Relaxed structures from a DFT study of a regular O atom near the interface of amorphous SiO2 on β-Ga2O3(-201)

They can include metastable forms and reference structures, such as a clean host or a free molecule. Learned potentials proposed many of the starting structures, and made any amorphous part.

A reaction's end (Ga60HO156Si33, charge +1), relaxed in r2SCAN:
250
Lattice="10.5862 0 0 0.3246 10.5813 0 0 0 27.0751" pbc="T T T"
Ga 4.105 6.839 0.329
Ga 8.002 0.595 0.393
Ga 10.274 2.893 0.669
Ga 1.77 4.766 0.701
O 9.793 1.108 0.838
O 3.524 5.164 0.849
O 5.835 7.179 0.901
O 8.062 9.391 0.891
O 1.442 3.027 1.12
O 8.978 6.548 1.062
O 2.087 0.331 1.212
Ga 6.387 8.844 1.336
O 10.783 8.89 1.263
O 6.948 1.648 1.417
O 3.04 8.003 1.394
O 4.126 2.383 1.482
O 6.306 4.48 1.466
O 5.138 10.116 1.508
O 9.077 3.87 1.584
O 0.839 5.987 1.686
Ga 4.57 4.09 2.227
Ga 0.162 0.076 2.288
Ga 5.324 1.213 2.346
Ga 7.45 3.243 2.32
Ga 6.595 6.109 2.335
Ga 9.046 8.453 2.27
Ga 2.487 2.098 2.414
Ga 1.486 7.546 2.447
Ga 3.537 9.61 2.425
Ga 9.703 5.465 2.552
O 7.213 7.998 2.979
O 0.799 1.526 3.314
O 1.718 9.318 3.335
O 9.532 10.051 3.26
O 2.992 3.678 3.411
O 5.088 5.681 3.392
O 10.059 7.288 3.421
O 3.499 0.743 3.463
O 5.793 2.875 3.465
O 7.965 5.316 3.459
O 6.374 0.094 3.634
O 8.544 2.275 3.66
O 0.146 4.378 3.738
O 4.552 8.538 3.678
O 2.329 6.532 3.799
Ga 8.041 0.602 4.173
Ga 10.239 2.682 4.209
Ga 1.858 4.814 4.25
Ga 4.056 6.873 4.273
Ga 6.209 9.04 4.27
Ga 1.55 9.423 5.232
Ga 3.421 0.937 5.31
Ga 5.599 3.083 5.272
Ga 7.78 5.227 5.302
Ga 9.944 7.321 5.291
O 5.102 1.409 5.883
O 7.288 3.556 5.876
O 9.47 5.652 5.903
O 1.035 7.773 5.865
O 3.223 9.841 5.856
O 0.058 0.041 6.009
O 6.585 6.42 6.024
O 8.729 8.512 5.991
O 7.894 0.716 6.051
O 2.263 2.145 6.082
O 10.1 2.814 6.08
O 4.442 4.259 6.085
O 1.685 4.916 6.111
O 3.855 7.032 6.114
O 6.021 9.167 6.09
Ga 9.396 10.041 7.031
Ga 6.103 0.361 7.126
Ga 0.706 1.56 7.083
Ga 8.308 2.46 7.073
Ga 2.901 3.669 7.122
Ga 10.515 4.545 7.114
Ga 5.058 5.793 7.104
Ga 2.089 6.668 7.089
Ga 7.205 7.925 7.105
Ga 4.239 8.802 7.123
O 9.505 1.218 8.082
O 3.282 5.415 8.125
O 0.546 6.08 8.142
O 5.453 7.551 8.099
O 2.691 8.199 8.124
O 7.622 9.679 8.082
O 4.865 10.354 8.129
O 6.788 1.874 8.184
O 1.109 3.313 8.163
O 8.96 3.944 8.184
O 1.704 0.494 8.33
O 6.099 4.726 8.33
O 8.249 6.822 8.303
O 10.41 8.961 8.258
O 3.923 2.617 8.386
Ga 9.944 7.282 8.824
Ga 7.781 5.149 8.907
Ga 1.517 9.395 8.857
Ga 3.383 0.946 8.974
Ga 5.604 3.065 8.966
Ga 9.339 1.354 9.915
Ga 7.42 9.834 9.942
Ga 0.95 3.43 10.033
Ga 3.126 5.533 9.971
Ga 5.265 7.683 9.954
O 6.984 8.11 10.42
O 9.138 10.27 10.425
O 4.814 5.985 10.487
O 0.397 1.784 10.598
O 2.623 3.893 10.628
O 9.82 7.32 10.685
O 4.182 8.928 10.693
O 1.315 9.435 10.697
O 5.97 0.372 10.828
O 3.143 1.152 10.792
O 5.606 3.245 10.829
O 7.656 5.21 10.788
O 2.033 6.776 10.78
O 10.356 4.584 10.936
O 8.306 2.304 11.262
Ga 7.981 7.047 11.596
Ga 10.217 9.182 11.6
Ga 0.489 6.191 11.685
Ga 2.689 8.381 11.745
Ga 5.742 4.933 11.797
Ga 1.483 0.702 11.899
Ga 6.412 1.851 11.973
Ga 3.543 2.802 12.002
Ga 8.771 4.149 11.983
Ga 4.656 10.462 11.952
O 8.653 8.649 12.476
O 6.374 6.481 12.645
O 10.382 0.165 12.661
O 2.933 10.011 12.699
O 4.756 1.596 12.796
O 4.204 4.419 12.845
O 0.697 7.869 12.834
Ga 9.123 1.416 12.886
O 1.928 2.31 12.934
O 1.399 5.172 13.033
O 8.968 5.964 12.952
O 3.641 7.303 13.031
O 6.967 3.71 13.172
O 5.683 9.393 13.199
O 7.48 0.766 13.356
O 9.673 3.109 13.355
Ga 3.088 5.683 13.55
Ga 7.468 9.533 13.511
Ga 0.834 3.539 13.727
Ga 5.382 7.648 13.707
Si 8.395 6.604 14.412
Si 0.547 7.891 14.461
O 7.365 7.88 14.544
Si 6.971 3.905 14.818
O 9.756 7.257 15.05
O 0.886 9.384 14.963
O 1.64 6.873 15.087
O 7.779 5.285 15.172
O 4.837 7.254 15.416
O 7.636 2.586 15.524
O 5.49 3.998 15.516
O 0.745 4.17 15.459
O 9.257 0.416 15.595
O 3.129 5.172 15.665
Si 1.486 5.495 15.948
Si 0.473 10.449 16.084
O 1.157 1.128 16.329
Si 8.117 1.307 16.351
O 3.236 2.799 16.449
Si 4.165 4.121 16.408
Si 4.848 8.028 16.771
O 6.868 0.368 16.879
O 3.968 9.428 16.852
O 6.361 8.492 17.215
Si 2.097 2.043 17.302
O 0.921 5.922 17.385
O 0.431 9.578 17.444
O 8.904 1.732 17.69
O 4.453 4.602 17.942
O 4.221 7.186 18.019
Si 6.841 9.801 17.96
O 8.035 4.137 18.186
O 3.017 1.095 18.252
O 1.263 2.965 18.34
Si 3.697 10.136 18.262
O 9.095 6.418 18.708
Si 8.429 2.726 18.848
Si 4.826 5.927 18.829
O 6.432 6.144 18.839
Si 10.719 6.264 18.754
Si 0.918 9.21 18.935
O 5.352 10.183 18.883
Si 7.853 5.458 19.111
O 2.523 9.441 19.114
O 7.979 9.56 19.061
O 0.688 7.668 19.295
O 7.063 2.138 19.528
Si 0.587 3.455 19.743
H 5.16 0.107 19.764
O 0.493 5.066 19.763
O 9.678 2.828 19.863
O 10.526 10.125 19.866
O 4.246 5.931 20.338
Si 8.997 9.802 20.327
O 7.855 4.941 20.646
Si 6.91 1.556 21.037
O 5.4 0.842 21.1
O 1.388 3.047 21.06
O 8.037 0.431 21.17
O 9.09 8.539 21.321
O 3.278 10.291 21.677
Si 4.345 5.62 21.949
Si 7.24 4.356 22.033
Si 4.086 0.817 22.137
O 7.199 2.724 22.083
O 3.547 2.314 22.163
O 5.685 4.743 22.155
Si 2.317 3.344 22.348
O 2.992 4.809 22.342
O 0.872 8.778 22.543
Si 9.811 8.626 22.791
Si 2.142 9.778 22.813
O 4.488 6.9 22.928
O 8.225 4.884 23.183
O 1.19 0.598 23.272
O 9.257 9.977 23.502
O 4.622 0.475 23.608
O 9.305 7.303 23.566
O 1.461 3.091 23.717
O 3.086 9.213 23.985
Si 8.248 6.191 24.15
O 6.711 6.622 24.246
Si 0.9 1.717 24.39
Si 5.207 7.181 24.399
Si 4.426 9.904 24.623
O 9.903 1.597 24.695
O 5.535 8.762 24.657
Si 8.993 0.23 24.896
O 8.71 5.785 25.62
O 4.263 6.684 25.59
O 7.676 0.699 25.667
O 1.638 1.41 25.806
O 9.974 9.704 25.893
O 4.088 10.53 26.071
O 0.231 7.226 26.294
O 1.843 9.352 26.321
Si 2.266 0.167 26.661
O 10.717 4.63 26.713
Si 0.4 8.771 26.693
Si 9.794 6.035 26.778

A reaction's end (Ga60HO156Si33, charge +1), relaxed in r2SCAN:
250
Lattice="10.5862 0 0 0.3246 10.5813 0 0 0 27.0751" pbc="T T T"
Ga 4.092 6.837 0.349
Ga 7.974 0.6 0.378
Ga 10.253 2.907 0.678
Ga 1.757 4.768 0.714
O 9.766 1.119 0.81
O 3.512 5.161 0.848
O 5.821 7.187 0.907
O 8.031 9.404 0.889
O 1.423 3.03 1.125
O 8.97 6.569 1.061
O 2.043 0.353 1.22
O 10.759 8.916 1.256
O 6.916 1.66 1.389
O 3.011 8.023 1.37
Ga 6.365 8.851 1.368
O 4.103 2.383 1.48
O 6.288 4.483 1.461
O 5.109 10.123 1.5
O 9.052 3.89 1.573
O 0.818 6.005 1.67
Ga 4.557 4.089 2.236
Ga 0.137 0.086 2.296
Ga 7.432 3.244 2.315
Ga 6.581 6.108 2.339
Ga 9.029 8.459 2.268
Ga 5.303 1.217 2.351
Ga 2.467 2.107 2.432
Ga 3.521 9.611 2.441
Ga 1.469 7.553 2.455
Ga 9.686 5.477 2.559
O 7.204 8 2.981
O 0.775 1.534 3.312
O 1.706 9.322 3.333
O 9.511 10.058 3.254
O 2.978 3.684 3.41
O 5.074 5.681 3.388
O 10.052 7.298 3.419
O 3.482 0.745 3.465
O 5.777 2.873 3.461
O 7.951 5.322 3.458
O 6.365 0.087 3.615
O 8.532 2.271 3.637
O 0.14 4.378 3.72
O 4.553 8.528 3.662
O 2.329 6.527 3.78
Ga 8.025 0.605 4.18
Ga 10.218 2.69 4.216
Ga 1.845 4.818 4.259
Ga 4.049 6.87 4.283
Ga 6.201 9.041 4.282
Ga 1.54 9.425 5.242
Ga 3.412 0.937 5.321
Ga 5.591 3.084 5.278
Ga 7.769 5.232 5.309
Ga 9.934 7.327 5.298
O 3.223 9.832 5.842
O 5.101 1.403 5.87
O 7.286 3.551 5.859
O 9.467 5.649 5.886
O 1.033 7.767 5.85
O 0.047 0.046 6.005
O 7.885 0.719 6.049
O 6.572 6.427 6.016
O 8.716 8.519 5.983
O 2.252 2.148 6.076
O 10.089 2.817 6.077
O 4.432 4.261 6.078
O 1.676 4.917 6.11
O 3.846 7.032 6.115
O 6.013 9.169 6.093
Ga 9.386 10.044 7.04
Ga 6.093 0.365 7.137
Ga 0.697 1.564 7.09
Ga 8.298 2.464 7.082
Ga 2.893 3.67 7.128
Ga 10.505 4.549 7.12
Ga 5.05 5.793 7.112
Ga 2.081 6.669 7.097
Ga 7.197 7.927 7.112
Ga 4.231 8.803 7.133
O 9.497 1.221 8.085
O 3.276 5.414 8.124
O 0.535 6.084 8.133
O 5.447 7.55 8.1
O 2.68 8.203 8.116
O 7.617 9.681 8.083
O 4.853 10.359 8.121
O 6.776 1.881 8.175
O 1.103 3.314 8.161
O 8.95 3.951 8.173
O 10.411 8.954 8.243
O 1.704 0.489 8.319
O 6.101 4.721 8.317
O 8.25 6.816 8.288
O 3.923 2.611 8.377
Ga 9.938 7.284 8.834
Ga 7.776 5.152 8.916
Ga 1.51 9.396 8.864
Ga 3.377 0.946 8.983
Ga 5.597 3.068 8.977
Ga 9.347 1.345 9.93
Ga 0.955 3.425 10.042
Ga 3.128 5.528 9.98
Ga 5.269 7.675 9.965
Ga 7.428 9.825 9.955
O 6.995 8.095 10.406
O 9.153 10.252 10.408
O 4.823 5.969 10.474
O 0.413 1.771 10.586
O 2.635 3.88 10.618
O 9.82 7.313 10.686
O 4.184 8.926 10.682
O 1.316 9.429 10.697
O 5.975 0.372 10.821
O 3.149 1.148 10.795
O 5.613 3.241 10.832
O 7.66 5.203 10.788
O 2.027 6.774 10.762
O 10.357 4.578 10.929
O 8.316 2.292 11.266
Ga 7.981 7.043 11.61
Ga 10.222 9.176 11.61
Ga 0.494 6.182 11.69
Ga 2.694 8.372 11.743
Ga 5.741 4.927 11.807
Ga 1.49 0.699 11.908
Ga 6.423 1.843 11.982
Ga 3.549 2.8 12.015
Ga 8.774 4.14 11.989
Ga 4.665 10.454 11.959
O 8.652 8.651 12.47
O 6.374 6.478 12.634
O 10.385 0.164 12.656
O 2.941 10.003 12.696
O 4.763 1.589 12.796
O 4.205 4.418 12.848
O 0.703 7.858 12.83
Ga 9.128 1.411 12.918
O 1.933 2.305 12.933
O 8.976 5.954 12.948
O 1.418 5.158 13.018
O 3.654 7.288 13.002
O 6.985 3.692 13.171
O 5.7 9.379 13.188
O 7.485 0.752 13.355
O 9.688 3.104 13.354
Ga 7.48 9.519 13.541
Ga 3.095 5.687 13.58
Ga 0.847 3.536 13.738
Ga 5.387 7.64 13.716
Si 8.414 6.582 14.422
Si 0.564 7.878 14.462
O 7.382 7.855 14.536
Si 6.999 3.874 14.825
O 0.885 9.374 14.949
O 1.667 6.854 15.067
O 9.78 7.231 15.05
O 7.804 5.259 15.169
O 4.82 7.243 15.402
O 7.674 2.561 15.526
O 5.512 3.974 15.504
O 0.756 4.176 15.46
O 9.258 0.376 15.626
O 3.152 5.154 15.669
Si 1.514 5.489 15.956
Si 0.496 10.437 16.088
O 1.149 1.148 16.28
Si 8.111 1.27 16.381
O 3.258 2.776 16.422
Si 4.191 4.09 16.403
Si 4.842 8.037 16.76
O 6.851 0.374 16.892
O 3.891 9.379 16.852
O 6.365 8.495 17.151
Si 2.118 2.011 17.274
O 0.955 5.929 17.387
O 0.54 9.564 17.444
O 8.916 1.717 17.709
O 4.498 4.564 17.936
O 4.247 7.144 18
Si 6.743 9.812 17.99
O 2.993 1.065 18.232
O 8.131 4.163 18.18
O 1.293 2.971 18.301
Si 3.805 10.125 18.295
O 9.159 6.443 18.74
Si 8.476 2.742 18.848
Si 4.878 5.904 18.8
O 6.481 6.132 18.813
Si 0.196 6.274 18.77
O 5.362 10.165 18.836
Si 1.015 9.21 18.943
O 7.993 9.543 19.003
Si 7.911 5.478 19.103
O 2.601 9.454 19.186
O 0.777 7.662 19.313
O 7.091 2.23 19.552
Si 0.642 3.449 19.709
O 0.559 5.061 19.768
O 10.562 10.096 19.846
O 9.733 2.832 19.864
Si 9.007 9.794 20.243
O 4.319 5.888 20.329
O 7.891 4.972 20.647
Si 6.983 1.583 21.028
O 1.478 3.02 21.017
O 8.099 0.446 21.104
O 5.5 0.937 21.3
O 9.083 8.553 21.291
O 3.339 10.309 21.756
Si 4.398 5.59 21.93
Si 7.304 4.359 22.025
Si 4.119 0.864 22.087
O 7.33 2.731 22.104
O 5.73 4.704 22.185
O 3.536 2.306 22.349
O 3.028 4.805 22.34
Si 2.304 3.368 22.352
O 0.863 8.821 22.532
Si 9.79 8.659 22.749
Si 2.117 9.814 22.808
O 4.522 6.869 22.93
O 8.268 4.914 23.185
O 1.195 0.632 23.289
O 9.239 10.007 23.48
O 9.312 7.347 23.563
O 4.647 0.459 23.71
O 1.386 3.142 23.691
O 3.053 9.212 23.983
H 5.422 0.928 24.073
Si 8.282 6.215 24.148
O 6.738 6.632 24.267
Si 0.872 1.762 24.388
Si 5.223 7.131 24.402
O 9.886 1.593 24.724
O 5.516 8.739 24.675
Si 4.343 9.788 24.731
Si 8.961 0.232 24.883
O 7.615 0.705 25.623
O 8.733 5.809 25.62
O 4.261 6.683 25.597
O 1.657 1.478 25.791
O 9.888 9.696 25.899
O 4.044 10.526 26.109
O 0.238 7.247 26.297
O 1.77 9.431 26.283
Si 2.203 0.221 26.68
O 10.716 4.639 26.712
Si 0.356 8.796 26.691
Si 9.806 6.052 26.789

A reaction's end (Ga60HO156Si33, charge +1), relaxed in HSE06:
250
Lattice="10.5862 0 0 0.3246 10.5813 0 0 0 27.0751" pbc="T T T"
Ga 4.107 6.84 0.328
Ga 7.998 0.601 0.383
Ga 10.264 2.906 0.681
Ga 1.759 4.774 0.701
O 9.78 1.125 0.839
O 3.512 5.172 0.842
O 5.827 7.187 0.917
O 8.053 9.404 0.898
O 1.434 3.035 1.111
O 8.975 6.556 1.061
O 2.082 0.331 1.203
Ga 6.383 8.85 1.34
O 10.777 8.899 1.265
O 6.941 1.652 1.407
O 3.04 8.007 1.393
O 4.119 2.39 1.488
O 6.295 4.487 1.476
O 5.136 10.119 1.52
O 9.067 3.881 1.592
O 0.83 5.997 1.685
Ga 4.559 4.097 2.224
Ga 0.15 0.086 2.284
Ga 5.318 1.222 2.338
Ga 7.438 3.243 2.308
Ga 6.58 6.114 2.344
Ga 9.037 8.468 2.277
Ga 2.479 2.107 2.41
Ga 1.486 7.554 2.439
Ga 3.528 9.618 2.421
Ga 9.691 5.479 2.553
O 7.202 8.017 2.981
O 0.784 1.54 3.298
O 1.709 9.324 3.332
O 9.523 10.066 3.256
O 2.975 3.692 3.397
O 5.072 5.692 3.389
O 10.043 7.299 3.422
O 3.479 0.751 3.462
O 5.785 2.88 3.463
O 7.955 5.342 3.462
O 6.367 0.107 3.634
O 8.534 2.283 3.655
O 0.137 4.388 3.734
O 4.541 8.547 3.679
O 2.321 6.539 3.794
Ga 8.032 0.613 4.17
Ga 10.227 2.693 4.201
Ga 1.846 4.824 4.244
Ga 4.043 6.884 4.269
Ga 6.193 9.058 4.264
Ga 1.549 9.421 5.23
Ga 3.418 0.936 5.308
Ga 5.6 3.08 5.271
Ga 7.779 5.229 5.303
Ga 9.941 7.322 5.29
O 3.221 9.841 5.849
O 5.098 1.407 5.875
O 7.287 3.556 5.867
O 9.468 5.653 5.895
O 1.033 7.773 5.857
O 0.062 0.036 6.016
O 7.897 0.715 6.047
O 6.588 6.415 6.036
O 8.733 8.509 6.003
O 2.266 2.14 6.091
O 10.1 2.811 6.073
O 4.447 4.251 6.092
O 1.686 4.914 6.106
O 3.854 7.029 6.111
O 6.022 9.166 6.085
Ga 9.394 10.041 7.028
Ga 6.097 0.363 7.124
Ga 0.703 1.561 7.078
Ga 8.304 2.461 7.069
Ga 2.9 3.67 7.118
Ga 10.512 4.547 7.108
Ga 5.057 5.792 7.1
Ga 2.086 6.669 7.085
Ga 7.202 7.926 7.102
Ga 4.235 8.803 7.122
O 9.498 1.223 8.082
O 3.276 5.417 8.123
O 0.539 6.087 8.127
O 5.446 7.555 8.096
O 2.682 8.205 8.11
O 7.614 9.683 8.08
O 4.853 10.361 8.116
O 6.777 1.881 8.165
O 1.102 3.318 8.16
O 8.952 3.953 8.165
O 1.697 0.495 8.331
O 6.097 4.729 8.331
O 8.247 6.824 8.303
O 10.406 8.962 8.258
O 3.919 2.62 8.389
Ga 9.941 7.284 8.821
Ga 7.779 5.152 8.9
Ga 1.512 9.396 8.853
Ga 3.375 0.951 8.966
Ga 5.602 3.068 8.959
Ga 9.349 1.34 9.915
Ga 7.427 9.822 9.941
Ga 0.953 3.425 10.03
Ga 3.132 5.524 9.969
Ga 5.271 7.673 9.951
O 6.988 8.1 10.413
O 9.143 10.26 10.419
O 4.816 5.978 10.483
O 0.402 1.779 10.591
O 2.624 3.886 10.623
O 9.827 7.309 10.681
O 4.191 8.913 10.696
O 1.317 9.415 10.692
O 5.981 0.358 10.83
O 3.144 1.145 10.785
O 5.626 3.241 10.82
O 7.666 5.205 10.782
O 2.045 6.761 10.792
O 10.365 4.577 10.939
O 8.315 2.294 11.257
Ga 7.981 7.038 11.594
Ga 10.221 9.173 11.598
Ga 0.494 6.187 11.682
Ga 2.699 8.373 11.741
Ga 5.743 4.925 11.794
Ga 1.486 0.698 11.897
Ga 4.659 10.454 11.946
Ga 6.414 1.842 11.963
Ga 3.538 2.792 12.001
Ga 8.775 4.143 11.974
O 8.651 8.642 12.462
O 10.381 0.165 12.644
O 6.371 6.474 12.639
O 2.935 10.006 12.685
O 4.757 1.589 12.777
O 4.2 4.412 12.829
O 0.689 7.861 12.838
Ga 9.122 1.412 12.877
O 1.925 2.307 12.928
O 8.959 5.956 12.946
O 1.399 5.168 13.034
O 3.642 7.295 13.04
O 6.966 3.7 13.172
O 5.684 9.383 13.192
O 7.486 0.754 13.344
O 9.676 3.101 13.342
Ga 3.088 5.673 13.537
Ga 7.466 9.525 13.494
Ga 0.832 3.535 13.721
Ga 5.384 7.642 13.709
Si 8.387 6.595 14.401
Si 0.536 7.881 14.463
O 7.367 7.874 14.529
Si 6.967 3.898 14.813
O 9.747 7.243 15.042
O 0.863 9.375 14.969
O 1.628 6.866 15.089
O 7.772 5.278 15.162
O 4.85 7.265 15.425
O 7.63 2.581 15.526
O 5.487 3.993 15.512
O 0.757 4.16 15.452
O 9.267 0.431 15.615
O 3.13 5.171 15.661
Si 1.487 5.487 15.942
Si 0.477 10.448 16.091
O 1.175 1.115 16.336
Si 8.121 1.315 16.364
Si 4.17 4.127 16.409
O 3.24 2.809 16.466
Si 4.867 8.03 16.781
O 6.88 0.371 16.898
O 3.985 9.424 16.863
O 6.378 8.498 17.218
Si 2.11 2.034 17.308
O 0.917 5.906 17.378
O 0.438 9.58 17.449
O 8.9 1.751 17.699
O 4.474 4.616 17.935
O 4.249 7.192 18.034
Si 6.849 9.803 17.971
O 3.039 1.09 18.248
O 8.024 4.139 18.211
Si 3.708 10.131 18.268
O 1.272 2.94 18.352
O 9.112 6.402 18.732
Si 4.845 5.928 18.838
Si 10.734 6.252 18.752
Si 8.43 2.731 18.867
O 6.447 6.149 18.867
Si 0.924 9.203 18.933
O 5.36 10.178 18.892
Si 7.862 5.456 19.138
O 2.526 9.447 19.114
O 7.977 9.56 19.078
O 0.707 7.658 19.278
O 7.075 2.133 19.553
Si 0.598 3.449 19.745
H 5.169 0.088 19.772
O 0.523 5.058 19.756
O 9.687 2.836 19.866
O 10.527 10.105 19.867
O 4.259 5.915 20.342
Si 9.001 9.794 20.337
O 7.864 4.934 20.668
O 5.417 0.825 21.121
Si 6.921 1.545 21.056
O 1.389 3.045 21.066
O 8.051 0.424 21.183
O 9.097 8.532 21.328
O 3.294 10.272 21.682
Si 7.247 4.343 22.05
Si 4.356 5.605 21.951
Si 4.093 0.806 22.14
O 3.549 2.299 22.14
O 7.206 2.713 22.101
O 5.693 4.73 22.164
Si 2.327 3.333 22.344
O 3.006 4.793 22.343
O 0.88 8.77 22.542
Si 9.823 8.612 22.792
Si 2.15 9.767 22.81
O 4.496 6.884 22.928
O 8.226 4.871 23.201
O 1.202 0.59 23.257
O 9.268 9.954 23.513
O 4.604 0.484 23.622
O 9.323 7.283 23.556
O 1.478 3.077 23.714
O 3.083 9.205 23.988
Si 8.258 6.188 24.151
O 6.727 6.637 24.232
Si 0.912 1.702 24.377
Si 5.22 7.18 24.391
O 5.536 8.763 24.633
Si 4.422 9.898 24.622
O 9.916 1.582 24.679
Si 9 0.226 24.892
O 8.708 5.796 25.625
O 4.291 6.688 25.592
O 7.687 0.709 25.655
O 1.649 1.395 25.791
O 9.967 9.714 25.91
O 4.086 10.506 26.076
O 0.222 7.234 26.299
O 1.833 9.348 26.32
Si 2.264 0.157 26.657
O 10.707 4.639 26.72
Si 0.392 8.776 26.699
Si 9.79 6.043 26.784
